Relaxed surfaces of Li3Ti8B18 (P-6m2)

Miller indices refer to the conventional cell with roughly a = 3.0 Å, c = 33.8 Å. A slab's termination, or an adsorbate's site, needn't be the most stable one. Unless it was free, the lattice is the bulk crystal's, which may come from another functional.

A (0001) slab (18 B, 3 Li and 8 Ti atoms), relaxed in r2SCAN+rVV10 with the first 23 atoms held:
29
Lattice="3.0227 0 0 -1.5114 2.6177 0 0 0 46.1016" pbc="T T F"
B 1.511 0.873 11.588
B 0 1.745 11.587
Ti 0 0 13.165
B 1.511 0.873 14.773
B 0 1.745 14.773
Ti 0 0 16.381
B 1.511 0.873 17.99
B 0 1.745 17.99
Ti 0 0 19.597
B 1.511 0.873 21.205
B 0 1.745 21.205
Ti 0 0 22.813
B 1.511 0.873 24.421
B 0 1.745 24.421
Ti 0 0 26.029
B 1.511 0.873 27.637
B 0 1.745 27.637
Ti 0 0 29.244
B 1.511 0.873 30.851
B 0 1.745 30.851
Ti 0 0 32.461
B 1.511 0.873 34.068
B 0 1.745 34.068
Li 0 1.745 7.401
Li 0 0 10.089
Ti 0 0 35.679
B 1.511 0.873 37.258
B 0 1.745 37.258
Li 0 0 38.681

A (10-18) slab (90 B, 15 Li and 40 Ti atoms), relaxed in r2SCAN+rVV10 with the first 49 atoms held:
145
Lattice="3.0227 0 0 0 40.0525 0 0 0 26.0819" pbc="T T F"
B 0 24.536 11.262
B 1.511 39.607 11.294
Ti 0 1.382 11.391
Li 0 11.412 11.401
B 1.511 13.145 11.441
Ti 1.511 26.363 11.359
B 1.511 3.183 11.472
B 0 28.19 11.456
B 1.511 20.427 11.813
B 0 35.497 11.843
Ti 0 22.254 11.909
Ti 1.511 37.325 11.941
B 1.511 24.08 12.006
B 0 39.151 12.038
B 0 16.317 12.362
B 1.511 31.388 12.394
Ti 1.511 18.143 12.459
Ti 0 33.214 12.491
B 0 19.971 12.557
B 1.511 35.041 12.587
Li 0 7.252 12.944
B 1.511 12.232 12.928
B 0 27.278 12.944
B 1.511 2.271 12.96
Li 0 4.004 12.999
Ti 0 14.033 13.009
Ti 1.511 29.105 13.041
B 1.511 15.86 13.106
B 0 30.932 13.138
B 1.511 23.168 13.494
B 0 38.239 13.525
Ti 1.511 0.013 13.622
Li 1.511 10.043 13.633
Ti 0 24.995 13.591
B 0 1.814 13.703
B 0 11.776 13.672
B 1.511 26.822 13.688
B 0 19.059 14.044
Ti 1.511 20.885 14.141
B 1.511 34.128 14.075
B 0 22.711 14.237
Ti 0 35.956 14.172
B 1.511 37.783 14.269
B 1.511 14.948 14.594
B 0 30.019 14.625
Ti 0 16.774 14.69
Ti 1.511 31.846 14.722
B 1.511 18.602 14.788
B 0 33.672 14.819
B 0 38.284 7.445
B 1.511 22.998 7.545
Ti 1.511 39.922 7.572
B 0 19.103 7.981
Ti 1.511 20.765 8.024
B 0 22.701 7.972
B 1.511 34.216 8.001
B 1.511 37.74 8.019
Ti 0 35.904 8.065
Li 0 9.818 8.375
Li 0 6.651 8.555
B 1.511 15.122 8.577
Ti 0 16.747 8.569
B 1.511 18.571 8.55
B 0 30.118 8.557
Ti 1.511 31.806 8.612
B 0 33.655 8.56
B 1.511 4.934 8.713
B 0 0.892 9.024
B 0 4.485 9.071
B 1.511 26 9.091
B 1.511 29.556 9.112
Ti 1.511 2.689 9.225
Li 1.511 12.839 9.17
B 0 14.569 9.187
Ti 0 27.707 9.164
B 0 21.791 9.545
B 1.511 36.84 9.586
Ti 1.511 23.649 9.678
B 0 25.483 9.711
Ti 0 38.682 9.74
B 1.511 0.448 9.788
B 1.511 17.681 10.115
B 0 32.746 10.133
Ti 0 19.508 10.259
B 1.511 21.332 10.306
Ti 1.511 34.571 10.288
B 0 36.392 10.341
Li 1.511 8.577 10.624
B 0 3.616 10.714
B 0 13.593 10.679
B 1.511 28.642 10.686
Ti 1.511 15.399 10.822
Ti 0 30.468 10.84
Li 1.511 5.409 10.877
B 0 17.23 10.866
B 1.511 32.289 10.888
B 0 0.913 15.198
Li 1.511 2.643 15.243
B 0 10.898 15.185
Ti 1.511 12.71 15.208
B 1.511 25.917 15.194
Ti 0 27.74 15.241
Li 1.511 5.869 15.265
B 0 14.511 15.345
B 1.511 29.567 15.397
Li 0 8.666 15.75
B 0 21.813 15.74
Ti 1.511 23.636 15.796
B 1.511 36.867 15.773
Ti 0 38.705 15.815
B 0 25.459 15.95
B 1.511 0.466 15.954
B 1.511 10.486 15.955
B 1.511 17.698 16.293
Ti 0 19.513 16.342
B 0 32.722 16.367
Ti 1.511 34.546 16.397
B 1.511 21.361 16.495
B 0 36.41 16.534
B 0 13.64 16.929
Ti 1.511 15.435 16.861
Ti 0 30.502 16.917
B 1.511 28.651 16.97
B 1.511 32.21 16.991
B 0 17.24 17.052
Ti 0 11.43 17.438
Li 0 1.225 17.463
Li 0 4.607 17.526
B 1.511 13.113 17.498
B 0 24.551 17.526
Ti 1.511 26.399 17.469
B 0 28.09 17.526
B 1.511 39.573 17.453
B 1.511 9.597 17.579
B 0 9.149 17.918
Li 1.511 7.423 18.005
Ti 0 22.298 18.019
B 1.511 20.459 18.059
B 1.511 23.984 18.082
B 0 35.484 18.099
Ti 1.511 37.428 18.069
B 0 39.036 18.063
Ti 1.511 18.273 18.506
B 1.511 35.177 18.521
B 0 19.912 18.632

A (10-16) slab (90 B, 15 Li and 40 Ti atoms), relaxed in r2SCAN+rVV10 with the first 54 atoms held:
145
Lattice="3.0227 0 0 0 37.581 0 0 0 26.4707" pbc="T T F"
Ti 1.511 25.541 11.073
B 0 23.716 11.194
B 1.511 34.303 11.262
Ti 0 32.477 11.382
Li 0 11.861 11.503
B 1.511 30.652 11.503
B 0 3.659 11.571
Ti 1.511 1.834 11.692
B 0 16.441 11.689
B 0 0.007 11.812
Li 0 8.643 11.943
Li 1.511 14.715 11.855
B 1.511 23.351 11.986
B 1.511 6.918 12.11
Ti 0 21.524 12.106
B 1.511 19.7 12.227
B 0 30.287 12.296
Ti 1.511 28.462 12.416
B 0 26.636 12.537
B 1.511 37.224 12.605
Ti 0 35.399 12.726
B 1.511 33.574 12.847
B 0 6.553 12.903
Ti 1.511 4.755 13.036
B 0 19.335 13.02
Ti 1.511 17.509 13.141
B 0 2.929 13.157
B 0 15.711 13.274
B 1.511 26.272 13.33
Ti 0 24.447 13.451
B 1.511 22.622 13.572
B 0 33.209 13.64
Ti 1.511 31.383 13.76
B 1.511 2.565 13.95
Li 1.511 10.767 13.881
B 0 29.558 13.881
Ti 0 0.74 14.071
B 1.511 15.347 14.067
Li 0 13.621 14.233
B 1.511 36.494 14.191
Li 1.511 7.549 14.322
B 0 22.257 14.364
B 0 5.824 14.488
Ti 1.511 20.43 14.484
B 0 18.605 14.605
B 1.511 29.193 14.674
Ti 0 27.368 14.795
B 1.511 25.542 14.915
B 0 36.129 14.983
Ti 1.511 34.305 15.104
B 0 32.48 15.225
B 1.511 5.459 15.281
Ti 0 3.661 15.414
B 1.511 18.241 15.398
B 1.511 21.999 7.535
Ti 0 23.642 7.46
B 0 32.357 7.591
B 1.511 9.125 7.734
Ti 1.511 30.688 7.683
B 0 28.923 7.848
B 1.511 1.733 7.909
Ti 0 0.062 7.993
B 0 8.88 8.106
Li 1.511 11.411 8.122
B 0 21.529 8.174
B 1.511 35.935 8.158
Ti 1.511 6.889 8.353
Ti 1.511 19.706 8.406
B 0 5.243 8.459
B 1.511 28.467 8.47
B 0 18.087 8.606
Ti 0 26.659 8.738
B 1.511 24.837 8.788
B 0 35.429 8.767
Ti 1.511 33.552 8.926
B 1.511 4.744 9.071
B 0 31.733 9.16
Ti 0 2.891 9.251
B 1.511 17.602 9.277
Li 0 15.888 9.442
B 1.511 1.083 9.47
B 0 24.459 9.591
B 0 7.994 9.745
B 0 20.804 9.829
Ti 1.511 22.651 9.757
Li 1.511 9.71 9.919
B 1.511 31.378 9.934
B 1.511 27.744 10.139
Ti 0 29.556 10.069
B 0 0.725 10.246
B 0 34.656 10.427
Ti 1.511 36.485 10.386
B 1.511 7.618 10.531
B 1.511 20.439 10.63
B 1.511 4.002 10.743
Ti 0 5.821 10.689
Ti 0 18.619 10.803
B 1.511 16.795 10.87
B 0 27.369 10.933
Ti 0 16.436 15.47
B 1.511 1.826 15.555
B 1.511 14.628 15.661
B 0 25.199 15.738
Ti 1.511 23.367 15.797
B 0 21.545 15.965
Ti 0 30.297 16.1
B 1.511 32.125 16.058
B 1.511 28.478 16.24
B 0 1.45 16.35
Li 0 9.624 16.406
Ti 1.511 37.218 16.412
Li 1.511 12.481 16.477
B 0 14.307 16.47
B 0 35.399 16.551
Li 0 6.408 16.723
Ti 0 19.327 16.845
B 1.511 21.181 16.776
B 1.511 4.678 16.881
B 1.511 17.515 17.037
B 0 28.116 17.015
Ti 1.511 26.317 17.229
B 1.511 35.04 17.325
B 0 24.493 17.398
B 0 4.257 17.632
Ti 0 33.224 17.555
B 0 17.092 17.701
B 1.511 31.358 17.721
Ti 1.511 2.535 17.752
Ti 1.511 15.417 17.835
B 0 0.704 18.01
B 1.511 24.004 18.014
B 0 13.608 18.19
Ti 0 22.374 18.163
B 0 30.854 18.327
B 1.511 20.457 18.439
Ti 1.511 29.146 18.495
B 1.511 0.244 18.634
B 1.511 13.205 18.573
B 0 27.484 18.583
Li 1.511 8.506 18.811
Ti 0 36.076 18.806
Li 0 11.488 18.864
B 0 20.208 18.893
B 1.511 34.413 18.893
Li 1.511 5.227 19.051

A (10-16) slab (90 B, 15 Li and 40 Ti atoms), relaxed in r2SCAN+rVV10 with the first 54 atoms held:
145
Lattice="3.0227 0 0 0 37.581 0 0 0 26.4707" pbc="T T F"
B 0 7.306 11.072
Ti 1.511 21.885 11.056
B 0 20.087 11.19
B 1.511 30.648 11.245
Ti 0 28.823 11.366
B 1.511 26.998 11.487
B 0 0.004 11.556
Ti 1.511 35.76 11.676
Li 1.511 15.144 11.797
B 0 33.934 11.797
B 1.511 6.941 11.865
Ti 0 5.116 11.986
B 1.511 19.723 11.983
B 1.511 3.289 12.106
Li 0 17.997 12.149
Li 1.511 11.925 12.237
B 0 26.633 12.28
B 0 10.2 12.404
Ti 1.511 24.806 12.4
B 0 22.982 12.521
B 1.511 33.569 12.59
Ti 0 31.744 12.71
B 1.511 29.918 12.831
B 0 2.925 12.899
Ti 1.511 1.1 13.02
B 0 36.856 13.141
B 1.511 9.835 13.197
Ti 0 8.037 13.33
B 1.511 22.617 13.314
Ti 0 20.791 13.434
B 1.511 6.212 13.451
B 1.511 18.993 13.568
B 0 29.554 13.624
Ti 1.511 27.729 13.745
B 0 25.904 13.866
B 1.511 36.491 13.934
Ti 0 34.666 14.054
B 0 5.847 14.243
Li 0 14.05 14.175
B 1.511 32.84 14.175
Ti 1.511 4.022 14.364
B 0 18.629 14.361
B 0 2.195 14.484
Li 1.511 16.903 14.527
Li 0 10.831 14.615
B 1.511 25.539 14.658
B 1.511 9.106 14.782
Ti 0 23.712 14.778
B 1.511 21.888 14.899
B 0 32.475 14.968
Ti 1.511 30.65 15.088
B 0 28.824 15.209
B 1.511 1.831 15.277
Ti 0 0.006 15.398
Li 0 20.361 7.423
B 1.511 5.34 7.578
Li 1.511 14.012 7.601
B 0 28.713 7.577
Ti 1.511 27.05 7.664
B 0 25.3 7.835
B 0 12.341 7.883
B 1.511 35.644 7.888
B 0 5.089 8.033
Ti 0 33.982 7.976
B 1.511 32.273 8.144
Ti 1.511 3.174 8.306
B 1.511 11.913 8.267
B 0 1.544 8.457
B 1.511 24.842 8.461
Ti 0 10.129 8.631
Ti 0 23.013 8.721
B 0 31.769 8.749
B 1.511 8.45 8.769
B 1.511 21.276 8.833
Ti 1.511 29.903 8.916
B 1.511 1.054 9.072
B 0 28.086 9.145
Ti 0 36.809 9.242
Li 0 16.311 9.306
B 0 8.031 9.437
B 1.511 35.01 9.456
Ti 1.511 6.218 9.623
B 0 20.853 9.584
B 0 4.366 9.694
Li 1.511 19.153 9.779
B 1.511 27.728 9.92
B 1.511 11.233 9.997
Li 0 13.065 9.974
B 1.511 24.098 10.121
Ti 0 25.908 10.058
B 0 34.649 10.231
B 0 31.003 10.412
Ti 1.511 32.83 10.37
B 1.511 4.002 10.505
B 1.511 0.346 10.733
Ti 0 2.18 10.674
B 0 10.916 10.808
B 0 23.718 10.915
Ti 1.511 9.109 10.999
B 1.511 35.759 15.537
B 0 8.736 15.585
Ti 1.511 6.935 15.705
B 0 21.55 15.722
B 0 5.111 15.84
Ti 1.511 19.722 15.781
B 0 17.92 15.957
B 1.511 28.472 16.043
Ti 0 26.644 16.085
B 1.511 24.825 16.224
B 0 35.384 16.332
Ti 1.511 33.573 16.401
B 0 31.75 16.536
B 1.511 4.734 16.63
Ti 0 2.902 16.714
Li 1.511 12.962 16.702
Li 0 15.768 16.721
B 1.511 17.562 16.754
B 1.511 1.087 16.88
Li 1.511 9.685 16.989
B 0 24.468 17
B 0 7.988 17.186
Ti 1.511 22.665 17.214
B 1.511 31.395 17.31
B 0 20.829 17.384
Ti 0 29.577 17.544
B 0 0.712 17.684
B 1.511 27.703 17.705
Ti 1.511 36.467 17.733
B 1.511 7.567 17.933
Ti 0 5.816 18.03
B 1.511 20.341 18.002
B 0 34.662 18.001
Ti 0 18.717 18.134
B 1.511 4.02 18.287
B 0 27.198 18.312
B 1.511 16.758 18.418
Ti 1.511 25.49 18.479
B 0 23.825 18.565
B 1.511 34.205 18.623
B 0 16.502 18.805
Ti 0 32.44 18.788
B 0 3.562 18.934
B 1.511 30.772 18.88
Ti 1.511 1.911 19.007
Li 0 8.385 19.362

A (10-17) slab (90 B, 15 Li and 40 Ti atoms), relaxed in r2SCAN+rVV10 with the first 48 atoms held:
145
Lattice="3.0227 0 0 1.5114 38.7481 0 0 0 25.5653" pbc="T T F"
B 1.511 5.612 11.194
Ti 3.023 7.442 11.186
B 1.511 9.244 11.163
B 3.023 33.384 11.245
Ti 1.511 35.213 11.236
B 3.023 37.043 11.228
B 3.023 22.407 11.296
Ti 1.511 24.236 11.287
B 3.023 26.067 11.279
B 3.023 1.54 11.98
Ti 1.511 3.37 11.972
B 3.023 5.199 11.963
B 1.511 29.312 12.031
Ti 3.023 31.142 12.022
B 1.511 32.971 12.014
B 1.511 18.362 12.095
Ti 3.023 20.165 12.073
B 1.511 21.995 12.064
Li 3.023 13.391 12.398
Li 3.023 10.151 12.64
B 1.511 1.127 12.748
B 1.511 8.419 12.701
B 3.023 25.242 12.817
Ti 1.511 27.07 12.808
B 3.023 28.899 12.799
B 3.023 36.217 12.766
Ti 1.511 38.046 12.757
Li 1.511 16.217 12.925
B 3.023 17.95 12.865
B 3.023 4.374 13.501
Ti 1.511 6.204 13.492
B 3.023 8.006 13.469
Ti 3.023 33.975 13.543
B 1.511 35.805 13.535
B 1.511 21.169 13.602
Ti 3.023 22.998 13.593
B 1.511 24.829 13.586
B 1.511 32.146 13.551
B 1.511 0.302 14.286
Ti 3.023 2.132 14.278
B 1.511 3.961 14.27
B 3.023 28.074 14.337
Ti 1.511 29.904 14.329
B 3.023 31.733 14.32
B 3.023 17.124 14.402
Ti 1.511 18.927 14.379
B 3.023 20.757 14.371
Li 1.511 12.153 14.705
B 3.023 4.123 7.439
Ti 1.511 5.858 7.374
B 3.023 7.526 7.396
Ti 3.023 33.666 7.432
B 1.511 35.336 7.446
Ti 3.023 22.756 7.469
B 1.511 24.415 7.515
B 1.511 31.915 7.493
B 1.511 21.068 7.575
Li 3.023 15.719 7.742
B 1.511 3.609 8.021
B 3.023 31.402 8.071
B 1.511 0.091 8.223
Ti 3.023 1.754 8.185
B 3.023 20.551 8.196
Ti 1.511 29.548 8.231
Li 3.023 12.62 8.256
Li 1.511 18.821 8.268
B 3.023 27.888 8.275
B 1.511 10.884 8.41
B 3.023 10.459 8.73
Ti 1.511 8.584 8.81
B 1.511 38.297 8.808
B 3.023 6.79 8.916
Ti 3.023 25.481 8.919
B 1.511 27.338 8.858
Ti 3.023 36.434 8.858
B 1.511 23.666 9.032
B 1.511 34.607 8.971
B 1.511 2.767 9.643
Ti 3.023 4.587 9.705
B 1.511 6.403 9.672
B 3.023 30.558 9.694
B 3.023 34.202 9.724
B 3.023 19.626 9.755
Ti 1.511 21.424 9.806
B 3.023 23.252 9.782
Ti 1.511 32.382 9.755
Li 1.511 14.647 10.071
B 3.023 2.352 10.425
B 3.023 9.636 10.367
B 1.511 37.446 10.422
Ti 1.511 0.531 10.484
Li 1.511 11.451 10.544
B 1.511 19.208 10.533
B 1.511 26.482 10.476
Ti 3.023 28.307 10.532
B 1.511 30.137 10.475
Li 3.023 17.482 10.574
B 3.023 7.164 15.036
Li 1.511 8.888 14.972
Li 3.023 14.925 15.016
Ti 3.023 36.809 15.033
B 1.511 24.016 15.14
Ti 3.023 25.838 15.081
B 1.511 27.67 15.143
B 1.511 34.98 15.09
B 1.511 38.635 15.089
B 1.511 16.734 15.197
B 1.511 3.116 15.783
Ti 3.023 4.942 15.758
B 1.511 6.745 15.815
B 3.023 30.914 15.841
Ti 1.511 32.735 15.811
B 3.023 19.966 15.893
Ti 1.511 21.781 15.86
B 3.023 23.601 15.922
B 3.023 34.559 15.871
B 3.023 2.702 16.534
Ti 1.511 0.887 16.646
B 1.511 19.579 16.649
B 1.511 30.51 16.594
Ti 3.023 28.683 16.707
B 1.511 37.777 16.707
B 1.511 15.912 16.834
Ti 3.023 17.785 16.754
B 1.511 26.82 16.757
Li 3.023 10.941 17.008
B 3.023 15.486 17.154
Li 3.023 7.522 17.308
Li 1.511 13.757 17.281
B 3.023 26.278 17.342
Ti 1.511 35.568 17.335
B 3.023 37.229 17.29
B 1.511 5.813 17.369
Ti 1.511 24.614 17.38
B 3.023 22.76 17.544
B 3.023 33.715 17.494
B 3.023 1.95 18.049
B 3.023 5.294 17.989
Ti 1.511 3.609 18.096
B 1.511 22.246 18.125
B 1.511 29.78 18.119
Ti 3.023 31.451 18.133
B 1.511 33.201 18.072
B 1.511 18.845 18.17
Ti 3.023 20.511 18.192

A (10-15) slab (90 B, 15 Li and 40 Ti atoms), relaxed in r2SCAN+rVV10 with the first 53 atoms held:
145
Lattice="3.0227 0 0 1.5114 36.5644 0 0 0 26.8241" pbc="T T F"
B 3.023 7.759 11.184
Ti 3.023 32.252 11.229
B 1.511 0.816 11.326
B 1.511 20.209 11.285
Li 1.511 15.627 11.397
Ti 1.511 25.309 11.371
B 1.511 30.438 11.468
Li 3.023 18.498 11.563
B 3.023 23.496 11.61
B 1.511 7.446 11.999
Li 1.511 12.444 12.046
B 3.023 0.504 12.141
Ti 3.023 5.633 12.239
B 3.023 10.734 12.325
B 3.023 30.125 12.283
B 1.511 23.183 12.425
Ti 3.023 35.255 12.38
B 1.511 3.818 12.477
Ti 1.511 28.312 12.522
B 1.511 33.441 12.62
Ti 3.023 21.369 12.664
B 3.023 26.499 12.762
B 1.511 19.584 12.914
B 1.511 10.421 13.139
B 3.023 3.506 13.292
Ti 3.023 8.636 13.39
B 3.023 33.128 13.434
Ti 1.511 1.693 13.531
B 1.511 6.822 13.629
B 1.511 26.187 13.577
B 3.023 19.272 13.729
Ti 1.511 31.315 13.673
Li 3.023 14.69 13.842
Ti 3.023 24.372 13.815
B 1.511 36.444 13.771
B 3.023 29.501 13.913
Li 1.511 17.561 14.008
B 1.511 22.559 14.055
B 3.023 6.509 14.443
Li 3.023 11.507 14.49
B 3.023 36.131 14.586
Ti 1.511 4.696 14.683
B 1.511 29.188 14.727
B 1.511 9.797 14.769
Ti 1.511 34.317 14.825
B 3.023 2.881 14.922
B 3.023 22.246 14.869
Ti 3.023 27.375 14.967
Ti 1.511 20.432 15.109
B 3.023 32.504 15.064
B 1.511 25.562 15.206
B 3.023 18.647 15.358
B 3.023 9.484 15.584
Li 1.511 13.323 6.235
Ti 3.023 7.381 7.463
B 3.023 12.476 7.485
B 3.023 31.906 7.451
Ti 1.511 0.48 7.6
B 1.511 5.739 7.644
B 1.511 24.992 7.602
Ti 1.511 30.253 7.646
Ti 3.023 23.341 7.778
B 1.511 35.441 7.778
B 3.023 28.56 7.917
B 1.511 12.165 8.076
B 1.511 21.682 8.102
B 3.023 5.326 8.318
B 3.023 34.98 8.435
Ti 3.023 10.476 8.569
B 1.511 28.093 8.551
Ti 1.511 3.569 8.693
B 1.511 8.648 8.7
Ti 1.511 33.16 8.716
B 3.023 1.76 8.848
B 3.023 21.246 8.785
Ti 3.023 26.241 8.845
Li 1.511 19.574 9.072
B 3.023 31.373 9.058
B 1.511 24.453 9.205
B 3.023 8.355 9.533
Li 3.023 13.333 9.554
B 1.511 1.432 9.674
Ti 1.511 6.559 9.823
B 1.511 11.601 9.865
B 1.511 31.055 9.855
B 3.023 4.746 10.023
B 3.023 24.139 10.001
Ti 1.511 36.204 9.959
Ti 3.023 29.251 10.109
B 3.023 34.361 10.132
Ti 1.511 22.327 10.265
B 1.511 27.432 10.262
B 3.023 20.522 10.445
B 3.023 11.334 10.681
B 1.511 4.431 10.837
Ti 1.511 9.53 10.94
B 1.511 34.057 10.959
Ti 3.023 2.624 11.071
B 3.023 27.122 11.094
B 1.511 2.556 15.735
Ti 1.511 7.706 15.818
Ti 3.023 0.75 15.941
B 1.511 32.169 15.888
B 3.023 5.89 16.09
B 3.023 25.269 16.061
Ti 3.023 30.368 16.078
Li 3.023 16.535 16.237
B 1.511 18.355 16.193
Ti 1.511 23.453 16.218
B 3.023 35.503 16.229
B 1.511 28.561 16.335
Li 1.521 13.688 16.37
B 3.023 21.65 16.479
B 1.511 5.573 16.911
Li 1.511 10.567 16.928
Ti 3.023 3.736 17.117
B 3.023 28.258 17.131
B 1.511 35.197 17.064
B 3.022 8.864 17.221
B 1.511 21.35 17.276
Ti 3.023 33.33 17.269
B 1.511 1.947 17.415
Ti 1.511 26.466 17.482
Ti 3.023 19.586 17.605
B 1.511 31.516 17.578
B 3.023 24.611 17.772
B 1.511 17.74 17.917
B 1.511 8.513 17.992
B 3.023 1.569 18.116
Ti 3.022 6.835 18.22
B 3.022 17.349 18.288
B 3.023 31.137 18.256
B 1.511 24.149 18.411
Ti 3.023 36.484 18.361
Ti 1.511 29.393 18.536
B 1.511 4.946 18.613
Li 1.511 15.667 18.667
Ti 3.023 22.464 18.688
B 3.023 27.74 18.74
B 1.512 34.59 18.778
Li 3.033 12.735 18.851
B 1.512 20.809 18.876
B 3.023 4.742 19.093
B 3.023 34.359 19.247
Li 3.022 9.571 19.349

A (10-13) slab (72 B, 12 Li and 32 Ti atoms), relaxed in r2SCAN+rVV10 with the first 46 atoms held:
116
Lattice="3.0227 0 0 1.5114 35.033 0 0 0 25.1036" pbc="T T F"
Li 1.511 18.72 10.615
B 1.511 26.81 10.685
B 1.511 11.528 10.751
B 3.023 23.479 10.814
Li 3.023 15.854 10.851
Ti 3.023 31.706 10.916
B 1.511 4.898 11.017
B 3.023 1.569 11.147
Ti 3.023 9.796 11.248
Ti 1.511 21.717 11.304
B 1.511 29.943 11.406
B 3.023 26.614 11.535
Ti 3.023 34.84 11.637
B 1.511 8.033 11.738
B 3.023 19.983 11.801
B 3.023 4.702 11.867
Li 3.023 12.793 11.938
Ti 1.511 24.85 12.025
B 1.511 33.077 12.127
B 3.023 29.747 12.256
Ti 1.511 2.94 12.357
B 1.511 11.138 12.452
B 3.023 23.088 12.515
B 3.023 7.837 12.588
B 1.511 19.788 12.651
Ti 1.511 27.985 12.746
B 3.023 1.178 12.847
B 3.023 32.881 12.977
Ti 1.511 6.075 13.078
Li 3.023 18.133 13.166
B 3.023 26.223 13.236
B 3.023 10.941 13.302
Li 1.511 15.267 13.402
B 1.511 22.893 13.365
Ti 1.511 31.119 13.467
B 3.023 4.311 13.568
B 1.511 0.983 13.698
Ti 1.511 9.209 13.799
Ti 3.023 21.13 13.855
B 3.023 29.356 13.957
B 1.511 26.027 14.086
Ti 1.511 34.253 14.188
B 3.023 7.446 14.289
B 1.511 4.115 14.418
B 1.511 19.396 14.352
Li 1.511 12.206 14.489
B 1.511 12.316 7.671
B 3.023 24.172 7.665
Ti 1.511 29.099 7.772
B 3.023 2.357 7.994
B 3.023 33.917 7.96
Ti 1.511 7.167 8.109
B 3.023 12.147 8.104
Li 3.023 19.311 8.094
Li 1.511 16.233 8.188
B 1.511 24.053 8.169
B 3.023 27.507 8.183
Ti 1.511 32.352 8.377
B 1.511 2.166 8.482
B 3.023 5.57 8.515
Ti 1.511 10.329 8.792
Ti 3.023 22.234 8.819
B 3.023 30.529 8.825
B 1.511 27.216 8.938
Ti 3.023 0.282 9.02
B 3.023 8.584 9.164
B 1.511 5.293 9.273
B 1.511 20.601 9.277
Ti 3.023 25.47 9.476
Li 1.511 13.474 9.551
B 3.023 33.64 9.621
B 1.511 30.344 9.687
Ti 3.023 3.57 9.836
B 3.023 11.73 9.901
B 1.511 23.681 9.943
B 1.511 8.412 10.031
B 3.023 20.356 10.089
Ti 3.023 28.591 10.237
B 1.511 1.745 10.254
B 1.511 33.452 10.449
Ti 3.023 6.671 10.572
Ti 3.023 24.254 14.531
B 3.023 32.506 14.654
B 1.511 29.181 14.849
Ti 3.023 2.334 14.867
B 3.023 10.566 15.012
B 1.511 22.513 15.071
B 1.511 7.241 15.159
B 3.023 19.195 15.203
Ti 3.023 27.355 15.267
B 1.511 0.581 15.416
B 1.511 32.318 15.483
Ti 3.023 5.454 15.627
Li 1.511 17.444 15.557
B 1.511 10.321 15.827
B 1.511 25.633 15.831
B 3.023 22.342 15.939
Li 3.023 14.641 16.075
Ti 3.023 30.643 16.084
B 1.511 3.708 16.165
B 3.023 0.396 16.278
Ti 3.023 8.684 16.281
Ti 1.511 20.6 16.31
B 3.023 25.356 16.589
B 1.511 28.76 16.621
Ti 3.023 33.607 16.726
B 3.023 3.418 16.921
B 1.511 6.868 16.933
Li 3.023 11.544 17.03
B 3.023 18.776 16.995
Ti 1.511 23.758 16.993
B 3.023 28.569 17.109
B 1.511 32.042 17.143
Ti 1.511 1.826 17.331
B 3.023 6.75 17.439
B 1.511 18.612 17.429
